Relaxed point defects in Mo3Hf13N16 (R3m)

Each is one defect in a periodic cell, named by the atoms that it adds and removes. Nearby atoms may have rearranged, and its site needn't be the most stable one. Unless it was free, the lattice is the bulk crystal's, which may come from another functional.

One N vacancy (Hf26Mo6N31), relaxed in r2SCAN:
63
Lattice="-6.3418 3.6614 5.2129 -6.3418 -3.6614 -5.2129 0 -7.3228 5.2129" pbc="T T T"
Mo -6.342 -5.493 -3.888
Mo -7.928 -2.746 -3.888
Mo -4.756 -2.746 -3.888
N -7.911 -4.568 -2.564
N -4.772 -4.568 -2.564
N -6.342 -1.849 -2.564
N -6.342 -7.404 -2.485
N -9.583 -1.79 -2.485
N -3.1 -1.79 -2.485
Hf -7.892 -6.401 -1.277
Hf -4.792 -6.401 -1.277
Hf -6.342 -3.661 -1.297
Hf -9.489 -3.634 -1.277
Hf -3.194 -3.634 -1.277
Hf -7.94 -0.949 -1.277
Hf -4.744 -0.949 -1.277
Mo -6.342 -9.355 -1.114
Mo -11.273 -0.815 -1.114
Mo -1.411 -0.815 -1.114
N -7.909 -8.215 0.027
N -4.775 -8.215 0.027
N -11.069 -2.742 0.027
N -1.615 -2.742 0.027
N -9.502 -0.028 0.027
N -3.182 -0.028 0.027
N -9.515 -5.493 0.068
N -6.342 -5.521 0.054
N -3.169 -5.493 0.068
N -7.952 -2.732 0.054
N -4.732 -2.732 0.054
N -6.342 0.003 0.068
Hf -6.342 -7.421 1.319
Hf -7.933 -4.58 1.343
Hf -4.75 -4.58 1.343
Hf -9.598 -1.782 1.319
Hf -6.342 -1.824 1.343
Hf -3.086 -1.782 1.319
Hf -9.496 -7.377 1.374
Hf -3.188 -7.377 1.374
Hf -11.137 -4.535 1.374
Hf -1.547 -4.535 1.374
Hf -7.982 0.928 1.374
Hf -4.701 0.928 1.374
N -11.095 -6.405 2.662
N -7.94 -6.423 2.669
N -4.743 -6.423 2.669
N -1.589 -6.405 2.662
N -9.532 -3.665 2.669
N -6.342 -3.661 2.671
N -3.151 -3.665 2.669
N -7.934 -0.897 2.669
N -4.75 -0.897 2.669
N -6.342 1.827 2.662
Hf -9.609 -5.548 4.013
Hf -6.342 -5.508 3.987
Hf -3.074 -5.548 4.013
Hf -7.941 -2.738 3.987
Hf -4.743 -2.738 3.987
Hf -6.342 0.112 4.013
N -7.935 -4.581 5.283
N -4.749 -4.581 5.283
N -6.342 -1.822 5.283
Hf -6.342 -3.661 6.682
